NaPbH (P21/m)

NaPbH was derived from KSnH (P21/m; itself a constructed crystal) by replacing K by Na, then replacing Sn by Pb.

Structure relaxed by r2SCAN in our DFT code. Relaxed separately: the hybrid HSE06 (VASP), PBEsol (GPAW) and AM05 (VASP).

Computing times, on virtual CPUs of a shared AMD EPYC server
Method | k-points | One run
r2SCAN (our DFT code) | 6×5×4 | not given
r2SCAN (GPAW) | 6×5×4 | 2 min on 2 CPUs
PBEsol (GPAW) | 6×5×4 | 51 s on 2 CPUs
AM05 (VASP) | 6×5×4 | not given
MS2 (GPAW) | 6×5×4 | 2.4 min on 2 CPUs
HSE06 (VASP) | 4×4×3 | not given
One run is the wall time to compute the 6-atom cell from scratch, at fixed geometry with those k-points, plus any analysis of its bands, orbitals and charges, which differs between methods. Semilocal runs correct the energies, forces and stresses of HSE06 (VASP) for a coarse k-mesh, and a single run's time leaves them out.

Property | Method and value
Formation energy (eV/atom) | r2SCAN gives −0.123, HSE06 gives −0.060, PBEsol gives −0.054, AM05 gives 0.007
Volume per atom (Å³) | r2SCAN gives 22.78, HSE06 gives 23.02, PBEsol gives 21.94, AM05 gives 22.86
Bulk modulus (GPa) | PBEsol gives 17, AM05 gives 16
Shear modulus (GPa) | PBEsol gives 8, AM05 gives 8
Debye temperature from elasticity (K) | PBEsol gives 139, AM05 gives 141
Highest TO phonon at Γ (cm⁻¹) | r2SCAN gives 1223, PBEsol gives 1175, AM05 gives 1156

It has no band gap in r2SCAN. It has none in HSE06 either. Local-orbital PBEsol in the program SIESTA has no result, as its relaxation didn't settle in 14 steps. OFR2 in the program VASP has no result, as it failed a test of convergence.

At 0 K, r2SCAN finds no imaginary vibration at the zone centre.

The crystal is monoclinic (P21/m). Its primitive cell in POSCAR format:
NaPbH
1.0
5.0468 0 -0.1018
0 4.7033 0
-2.6322 0 5.8113
H Na Pb
2 2 2
Direct
0.0269 0.75 0.8474
0.9731 0.25 0.1526
0.1457 0.75 0.2523
0.8543 0.25 0.7477
0.3937 0.75 0.8206
0.6063 0.25 0.1794

Na has 3 H at 2.39 to 2.49 Å.